Relaxed surfaces of RhSnSbO6 (Cmmm)

Miller indices refer to the conventional cell with roughly a = 6.6 Å, b = 6.6 Å, c = 9.4 Å. A slab's termination, or an adsorbate's site, needn't be the most stable one. Unless it was free, the lattice is the bulk crystal's, which may come from another functional.

A (100) slab (48 O, 8 Rh, 8 Sb and 8 Sn atoms), relaxed in r2SCAN:
72
Lattice="6.5813 0 0 0 9.4494 0 0 0 26.8557" pbc="T T F"
O 0 0 7.148
O 0 3.141 7.139
O 0 6.308 7.139
Sb 0 1.593 8.303
O 2.037 1.572 8.349
O 4.544 1.572 8.349
O 2.021 4.725 8.328
O 4.56 4.725 8.328
Sb 0 7.856 8.303
O 2.037 7.878 8.349
O 4.544 7.878 8.349
Rh 0 4.725 8.372
Rh 3.291 0 8.501
Sn 3.291 3.161 8.556
Sn 3.291 6.288 8.556
O 0 0 9.674
O 0 3.074 9.666
O 0 6.376 9.666
O 3.291 0 10.5
O 3.291 3.119 10.561
O 3.291 6.331 10.561
Rh 0 0 11.704
Sn 0 3.161 11.702
Sn 0 6.288 11.702
O 1.309 1.55 11.751
O 5.272 1.55 11.751
Sb 3.291 1.582 11.817
O 1.288 4.725 11.768
Rh 3.291 4.725 11.82
O 5.293 4.725 11.768
O 1.309 7.899 11.751
Sb 3.291 7.867 11.817
O 5.272 7.899 11.751
O 3.291 0 13.056
O 3.291 3.101 13.066
O 3.291 6.348 13.066
O 0 0 13.8
O 0 3.101 13.79
O 0 6.348 13.79
Sb 0 1.582 15.039
Rh 0 4.725 15.036
Sb 0 7.867 15.039
O 1.981 1.55 15.105
O 4.6 1.55 15.105
O 2.002 4.725 15.088
O 4.579 4.725 15.088
O 1.981 7.899 15.105
O 4.6 7.899 15.105
Rh 3.291 0 15.152
Sn 3.291 3.161 15.154
Sn 3.291 6.288 15.154
O 0 3.119 16.294
O 0 6.331 16.294
O 0 0 16.356
O 3.291 0 17.181
O 3.291 3.074 17.189
O 3.291 6.376 17.189
Sn 0 3.161 18.3
Sn 0 6.288 18.3
Rh 0 0 18.355
O 1.253 1.572 18.507
O 5.328 1.572 18.507
O 1.269 4.725 18.528
Rh 3.291 4.725 18.484
O 5.312 4.725 18.528
O 1.253 7.878 18.507
O 5.328 7.878 18.507
Sb 3.291 1.593 18.552
Sb 3.291 7.856 18.552
O 3.291 0 19.708
O 3.291 3.141 19.717
O 3.291 6.308 19.717
